Relaxed surfaces of Sc6Se2S (P21/c)

Miller indices refer to the conventional cell with roughly a = 6.1 Å, b = 6.8 Å, c = 10.6 Å, beta = 121.5°. A slab's termination, or an adsorbate's site, needn't be the most stable one. Unless it was free, the lattice is the bulk crystal's, which may come from another functional.

A (10-4) slab (8 S, 48 Sc and 16 Se atoms), relaxed in r2SCAN:
72
Lattice="6.7641 0 0 0 21.157 0 0 0 24.0349" pbc="T T F"
Se 5.925 3.474 7.39
Se 4.221 14.052 7.39
S 3.367 10.518 7.721
S 0.015 21.097 7.721
Sc 4.71 8.348 7.828
Sc 5.436 18.927 7.828
Sc 4.591 1.232 8.022
Sc 5.555 11.81 8.022
Sc 3.729 4.823 8.072
Sc 6.418 15.401 8.072
Sc 0.141 5.764 8.302
Sc 1.144 9.452 8.348
Sc 3.241 16.342 8.302
Sc 2.238 20.031 8.348
Sc 1.28 2.119 8.511
Sc 2.102 12.698 8.511
Se 2.471 7.099 8.619
Se 0.911 17.677 8.619
Sc 5.501 3.335 10.218
Se 5.886 8.889 10.205
Sc 4.645 13.913 10.218
Se 4.26 19.467 10.205
Sc 3.67 10.478 10.416
Sc 6.476 21.057 10.416
Sc 4.517 6.556 10.672
Sc 5.629 17.135 10.672
Sc 3.221 0.739 10.753
Sc 2.294 4.355 10.784
S 0.057 5.518 10.78
Sc 0.161 11.318 10.753
Sc 1.088 14.933 10.784
S 3.325 16.097 10.78
Sc 1.401 7.683 11.17
Sc 1.981 18.262 11.17
Se 0.909 2.082 11.359
Se 2.473 12.661 11.359
Se 4.291 4.004 12.676
Se 5.855 14.583 12.676
Sc 5.363 8.982 12.865
Sc 4.783 19.56 12.865
S 3.439 0.568 13.255
Sc 5.676 1.732 13.251
Sc 6.603 5.347 13.282
S 6.707 11.147 13.255
Sc 4.47 12.31 13.251
Sc 3.543 15.926 13.282
Sc 2.247 10.109 13.363
Sc 1.135 20.687 13.363
Sc 3.094 6.187 13.619
Sc 0.288 16.765 13.619
Sc 2.119 2.752 13.817
Se 0.878 7.776 13.829
Sc 1.263 13.33 13.817
Se 2.504 18.355 13.829
Se 4.293 9.566 15.416
Se 5.853 20.145 15.416
Sc 4.662 3.967 15.524
Sc 5.484 14.546 15.524
Sc 3.523 0.323 15.733
Sc 5.62 7.213 15.687
Sc 6.623 10.901 15.733
Sc 4.526 17.791 15.687
Sc 0.347 1.264 15.963
Sc 1.209 4.855 16.013
Sc 3.036 11.842 15.963
Sc 2.173 15.433 16.013
Sc 2.054 8.317 16.207
Sc 1.328 18.895 16.207
S 3.397 6.147 16.314
S 6.749 16.725 16.314
Se 2.543 2.613 16.645
Se 0.839 13.191 16.645

A (001) slab (4 S, 24 Sc and 8 Se atoms), relaxed in r2SCAN with the first 18 atoms held:
36
Lattice="6.1456 0 0 0 6.7641 0 0 0 31.5408" pbc="T T F"
Sc 3.138 1.12 11.975
Sc 1.934 4.72 12.057
S 4.103 3.382 12.536
Sc 0.128 2.044 13.014
Sc 5.069 5.644 13.096
Se 0.766 4.256 14.555
Sc 2.283 6.532 14.726
Sc 3.194 3.15 14.87
Se 4.712 0.874 15.041
Sc 0.408 2.262 16.5
Sc 5.35 5.426 16.582
S 1.374 0 17.06
Sc 3.544 1.338 17.539
Sc 2.34 4.502 17.621
Se 4.182 5.89 19.08
Sc 5.699 3.614 19.25
Sc 0.465 0.232 19.395
Se 1.983 2.508 19.566
Sc 5.738 2.2 7.582
S 0.848 0.014 7.679
Sc 4.787 5.506 7.656
Sc 2.906 1.331 8.515
Sc 1.64 4.547 8.623
Se 3.469 5.917 10.054
Sc 5.025 3.672 10.216
Sc 5.934 0.218 10.25
Se 1.29 2.499 10.486
Sc 3.808 1.119 21.065
Sc 2.602 4.731 21.118
S 4.786 3.392 21.539
Sc 0.8 2.037 22.121
Sc 5.704 5.63 22.16
Sc 2.8 6.548 23.607
Sc 3.667 3.041 23.692
Se 1.363 4.272 23.693
Se 5.195 0.86 23.909

A (10-3) slab (6 S, 36 Sc and 12 Se atoms), relaxed in r2SCAN with the first 23 atoms held:
54
Lattice="6.7641 0 0 0 15.8219 0 0 0 25.5884" pbc="T T F"
Sc 1.12 9.319 10.965
Se 4.256 13.89 11.007
Se 2.508 6.973 11.108
S 3.382 10.431 11.058
Sc 5.644 11.544 11.15
Sc 6.532 15.232 11.735
Sc 2.044 12.485 11.906
Sc 5.426 2.988 11.967
Sc 3.15 0.24 12.138
Sc 2.262 3.928 12.723
S 0 5.041 12.815
Se 5.89 8.499 12.765
Se 0.874 1.583 12.866
Sc 4.502 6.154 12.908
Sc 3.614 9.842 13.493
Sc 1.338 7.094 13.664
Sc 4.72 13.419 13.724
Sc 0.232 10.672 13.895
Se 4.256 3.109 14.522
Sc 1.12 14.36 14.48
Se 2.508 12.014 14.623
S 3.382 15.473 14.573
Sc 5.644 0.763 14.665
S 3.383 5.425 7.258
Se 4.261 8.915 7.487
Sc 1.315 4.267 7.784
Sc 5.527 6.598 7.814
Sc 6.447 10.169 8.344
Sc 2.1 7.416 8.361
Sc 5.453 13.688 8.62
Sc 3.24 11.059 8.672
S 6.725 0.021 9.046
Se 5.916 3.487 9.24
Se 0.932 12.338 9.235
Sc 2.196 14.71 9.376
Sc 4.473 1.211 9.462
Sc 3.58 4.792 9.867
Sc 1.342 2.01 10.137
Sc 4.691 8.363 10.244
Sc 0.216 5.682 10.387
Sc 6.482 4.513 15.28
Sc 2.013 1.752 15.39
Sc 5.513 8.052 15.518
Sc 3.174 5.288 15.639
Sc 2.225 8.943 16.113
Sc 4.562 11.223 16.246
Se 0.942 6.597 16.412
Se 5.825 13.596 16.424
S 0.012 10.084 16.602
Sc 1.304 12.241 17.02
Sc 3.542 14.944 16.972
Sc 4.775 2.423 17.152
Sc 0.379 15.735 17.297
Se 2.527 1.357 18.063

A (110) slab (6 S, 36 Sc and 12 Se atoms), relaxed in r2SCAN with the first 18 atoms held:
54
Lattice="9.139 0 0 3.6706 9.9106 0 0 0 26.6875" pbc="T T F"
Sc 3.761 3.859 11.631
Sc 11.36 7.043 11.603
Sc 4.188 0.719 11.918
S 4.544 6.202 12.111
Sc 1.231 1.774 12.305
Sc 6.868 5.362 12.619
Sc 5.327 8.545 12.591
Sc 7.662 0.171 13.348
Se 8.104 2.931 13.292
Sc 10.02 4.932 13.782
Sc 8.443 7.76 13.993
Se 2.947 3.112 14.08
S 5.212 0.32 14.188
Se 11.149 7.439 14.295
Sc 5.652 2.79 14.383
Sc 4.076 5.618 14.594
Sc 2.763 0.469 15.028
Se 5.992 7.619 15.084
Sc 7.737 5.795 7.63
S 8.702 8.128 7.636
Sc 6.205 8.875 7.671
Sc 8.27 2.281 7.77
Sc 5.428 3.59 8.203
Sc 5.712 0.513 8.484
Sc 10.968 7.154 8.452
Se 3.104 4.727 9.018
Sc 2.659 1.968 9.219
Sc 5.016 6.748 9.665
Sc 12.598 9.619 9.754
S 9.38 2.204 9.985
Se 7.042 4.931 9.999
Sc 9.787 4.675 10.245
Se 6.124 9.255 10.223
Sc 8.216 7.46 10.329
Sc 6.943 2.287 10.871
Se 10.125 9.46 10.916
Sc 7.254 5.226 15.733
Sc 8.631 2.014 15.918
Sc 3.759 8.754 16.035
S 9.539 4.382 16.189
Sc 9.894 9.892 16.46
Sc 10.406 6.7 16.739
Sc 2.666 3.533 16.8
Sc 7.207 8.198 17.493
Se 3.924 1.093 17.597
Sc 5.9 3.069 17.658
Sc 4.362 6.024 17.859
Sc 1.328 0.896 18.126
Se 6.91 5.488 18.489
Sc 9.075 3.966 18.575
S 4.849 8.383 18.581
Se 7.858 1.521 18.72
Sc 11.512 8.606 18.818
Se 2.072 5.547 19.078
